Relaxed crystal structures

Y3ZnIn2 (P-3m1), relaxed in r2SCAN:
{"group": "P-3m1", "cell": {"a": 5.227, "c": 12.823}, "sites": [["Y", "2c", 0, 0, 0.2445], ["Y", "2d", "1/3", "2/3", 0.0822], ["Y", "2d", "1/3", "2/3", 0.5885], ["Zn", "2d", "1/3", "2/3", 0.8346], ["In", "1a", 0, 0, 0], ["In", "1b", 0, 0, 0.5], ["In", "2d", "1/3", "2/3", 0.3295]]}

Y3ZnIn2 (P4/mmm), relaxed in r2SCAN:
{"group": "P4/mmm", "cell": {"a": 3.638, "c": 11.397}, "sites": [["Zn", "1a", 0, 0, 0], ["In", "2g", 0, 0, 0.323], ["Y", "2h", 0.5, 0.5, 0.1501], ["Y", "1d", 0.5, 0.5, 0.5]]}

Y3ZnIn2 (P4/mmm), relaxed in PBEsol:
{"group": "P4/mmm", "cell": {"a": 3.582, "c": 11.321}, "sites": [["Zn", "1a", 0, 0, 0], ["In", "2g", 0, 0, 0.3233], ["Y", "2h", 0.5, 0.5, 0.1499], ["Y", "1d", 0.5, 0.5, 0.5]]}

Y3Cu2 (P4/mbm), relaxed in r2SCAN:
{"group": "P4/mbm", "cell": {"a": 7.827, "c": 3.841}, "sites": [["Y", "2a", 0, 0, 0], ["Y", "4h", 0.1624, 0.6624, 0.5], ["Cu", "4g", 0.3787, 0.8787, 0]]}

Y3Ag2 (P4/mbm), no spin, relaxed in r2SCAN:
{"group": "P4/mbm", "cell": {"a": 8.315, "c": 3.781}, "sites": [["Y", "2a", 0, 0, 0], ["Y", "4h", 0.1663, 0.6663, 0.5], ["Ag", "4g", 0.373, 0.873, 0]]}

Y4Cd3In (R-3m), relaxed in r2SCAN:
{"group": "R-3m", "cell": {"a": 5.288, "c": 25.948}, "sites": [["Y", "6c", 0, 0, 0.1246], ["Y", "6c", 0, 0, 0.3747], ["Cd", "3a", 0, 0, 0], ["Cd", "6c", 0, 0, 0.2517], ["In", "3b", 0, 0, 0.5]]}

Y4Mg3Tl (R-3m), relaxed in r2SCAN:
{"group": "R-3m", "cell": {"a": 5.362, "c": 26.344}, "sites": [["Y", "6c", 0, 0, 0.1255], ["Y", "6c", 0, 0, 0.376], ["Mg", "3a", 0, 0, 0], ["Mg", "6c", 0, 0, 0.2543], ["Tl", "3b", 0, 0, 0.5]]}
